Relaxed structures: Fm-3m Pb(100) on P63/mmc V2GaC(0001)

3 cells of Pb(100) on 5 of V2GaC(0001), with [001] along [1-100]; the film is strained by +1.6% and −2.2% in the plane and +0.7% along its normal. The learned potential PET-MAD placed the film on the substrate, for up to three pairs of terminations. DFT then relaxed up to 6 Å on each side of the interface, with the rest of the substrate held and the rest of the film rigid, and the same atoms of each slab alone.

The interface (C10Ga10Pb15V20), relaxed in r2SCAN+rVV10:
55
Lattice="0 5.0438 0 -7.2801 -2.5219 0 0 0 38.4" pbc="T T F"
Ga -4.367 -0.835 7.666
Ga -5.823 1.687 7.666
Ga -2.911 1.687 7.666
Ga 0.001 1.686 7.666
Ga -1.455 4.208 7.666
V -5.824 -1.679 9.751
V -4.368 0.843 9.751
V -1.456 0.843 9.751
V -2.912 3.365 9.751
V 0 3.365 9.751
C -5.826 0.003 10.852
C -2.914 0.003 10.852
C -0.002 0.003 10.852
C -4.37 2.525 10.852
C -1.458 2.525 10.852
V -4.369 -0.838 11.954
V -5.825 1.684 11.954
V -2.913 1.684 11.954
V -0.001 1.684 11.954
V -1.457 4.206 11.954
Ga -5.818 -1.682 14.039
Ga -4.368 0.836 14.035
Ga -1.458 0.84 14.038
Ga -2.915 3.361 14.04
Ga 0.001 3.363 14.039
V -7.273 -0.832 16.127
V -4.37 -0.818 16.14
V -5.812 1.686 16.133
V -2.926 1.686 16.136
V -1.469 4.211 16.13
C -7.272 2.509 17.215
C -1.465 2.508 17.219
C -5.818 0.019 17.262
C -2.921 0.019 17.27
C -4.368 2.548 17.255
V -5.839 -1.676 18.295
V -1.425 0.832 18.299
V -4.372 0.865 18.336
V -2.895 3.364 18.298
V -0.024 3.356 18.294
Pb -4.359 -0.74 20.677
Pb -6.762 2.064 20.704
Pb -1.915 2.096 20.704
Pb -6.795 -0.967 23.345
Pb -4.371 1.511 23.266
Pb -1.934 4.076 23.366
Pb -4.351 -0.847 25.725
Pb -6.777 1.675 25.725
Pb -1.924 1.675 25.725
Pb -6.777 -0.846 28.302
Pb -4.35 1.676 28.302
Pb -1.924 4.198 28.302
Pb -4.348 -0.85 30.687
Pb -6.775 1.672 30.687
Pb -1.922 1.672 30.687

The strained slab of Fm-3m Pb(100) alone (Pb15), relaxed in r2SCAN+rVV10:
15
Lattice="0 5.0438 0 -7.2801 -2.5219 0 0 0 23.04" pbc="T T F"
Pb -4.369 -0.829 6.634
Pb -6.797 1.7 6.632
Pb -1.942 1.702 6.634
Pb -6.793 -0.823 9.01
Pb -4.369 1.696 9.012
Pb -1.94 4.222 9.012
Pb -4.365 -0.822 11.51
Pb -6.792 1.7 11.51
Pb -1.939 1.7 11.51
Pb -6.792 -0.821 14.087
Pb -4.365 1.701 14.087
Pb -1.938 4.223 14.087
Pb -4.363 -0.824 16.472
Pb -6.79 1.698 16.472
Pb -1.937 1.698 16.472
